Relaxed structures from a DFT study of Ti substituting for Si at the coincidence interface of Si-terminated CoSi2(111) with β-Si3N4(0001)

They can include metastable forms and reference structures, such as a clean host or a free molecule. Learned potentials proposed many of the starting structures, and made any amorphous part.

A slab (Co20N32Si63Ti), relaxed in r2SCAN with the first 26 atoms held:
116
Lattice="7.5171 0 0 -3.7586 6.51 0 0 0 38.84" pbc="T T F"
Si 0.153 2.648 15.513
N -0.004 4.341 15.516
Si -1.548 5.051 15.513
Si 1.383 5.323 15.513
N 2.367 0.247 15.559
N 6.115 1.93 15.559
N 2.783 4.335 15.559
N 0.917 2.176 16.954
N -2.339 4.626 16.954
N 1.41 6.22 16.954
Si 2.268 1.125 17.071
Si 5.404 1.406 17.071
N 3.755 2.171 17.07
Si 3.593 3.981 17.071
Si 0.194 2.171 18.574
Si -1.982 5.254 18.574
Si 1.775 5.597 18.574
Si 3.755 2.171 18.934
Co 1.993 0.845 19.334
Co 5.784 1.308 19.334
Co 3.487 4.359 19.334
Co -0.004 4.341 19.508
Si 7.513 0.001 20.088
Si 3.926 0.006 20.184
Si 1.795 3.105 20.184
Si 5.544 3.401 20.184
N -0.004 4.341 6.497
N 2.316 0.265 6.725
N 6.125 1.878 6.725
N 2.823 4.37 6.725
Si -0.029 2.671 6.978
Si -1.438 5.198 6.978
Si 1.456 5.154 6.978
Si 2.369 1.164 8.145
Si 5.32 1.474 8.145
Si 3.575 3.875 8.145
N 3.755 2.171 8.188
N 1.012 2.253 8.244
N -2.32 4.505 8.244
N 1.297 6.265 8.244
N 2.315 0.242 9.673
N 6.146 1.888 9.673
Si 0.178 2.627 9.724
N -0.004 4.341 9.679
N 2.804 4.383 9.673
Si -1.579 5.041 9.724
Si 1.389 5.355 9.724
Si 2.382 1.146 11.144
Si 5.329 1.494 11.144
N 3.755 2.171 11.149
Si 3.554 3.872 11.144
N 0.991 2.162 11.165
N -2.389 4.569 11.165
N 1.386 6.292 11.165
N 2.36 0.224 12.619
N 6.138 1.936 12.619
Si 0.192 2.638 12.618
N -0.004 4.341 12.609
N 2.766 4.352 12.619
Si -1.577 5.023 12.618
Si 1.374 5.362 12.618
Si 2.377 1.156 14.087
Si 5.322 1.484 14.087
N 0.976 2.151 14.075
N 3.755 2.171 14.099
Si 3.565 3.872 14.087
N -2.39 4.587 14.075
N 1.403 6.284 14.074
Si 1.887 1.034 21.674
Si 5.677 1.131 21.672
Si 3.7 4.363 21.672
Si -0.003 4.348 21.768
Co 3.808 0.014 22.447
Co 7.513 0.005 22.445
Co 1.856 3.208 22.443
Co 5.602 3.303 22.445
Si -0.036 2.171 23.23
Si 3.756 2.175 23.219
Si 1.894 5.401 23.226
Si -1.87 5.458 23.227
Si -0.005 0.01 24.755
Si 3.763 0.01 24.759
Si -1.89 3.273 24.755
Si 1.87 3.256 24.754
Co -0.013 2.18 25.523
Co 3.754 2.182 25.517
Co -1.883 5.442 25.518
Co 1.882 5.426 25.517
Si 1.874 1.099 26.288
Si 5.63 1.089 26.288
Si -0.004 4.355 26.29
Si 3.758 4.352 26.29
Si -0.008 2.189 27.824
Si 3.753 2.188 27.82
Si -1.881 5.447 27.819
Si 1.873 5.444 27.817
Co 1.878 1.103 28.59
Co 5.626 1.098 28.59
Co -0.005 4.363 28.589
Co 3.757 4.356 28.601
Si -0.005 0.032 29.359
Si 3.751 0.016 29.382
Si -1.869 3.262 29.358
Si 1.86 3.265 29.358
Si 1.869 1.11 30.891
Si 5.636 1.109 30.891
Si -0.005 4.358 30.891
Si 3.753 4.364 30.888
Co -0.006 0.036 31.658
Co 3.752 0.021 31.665
Co -1.874 3.271 31.654
Co 1.863 3.271 31.655
Si 3.753 2.218 32.299
Si -1.912 5.432 32.298
Si 1.9 5.432 32.299
Ti -0.006 2.191 32.533
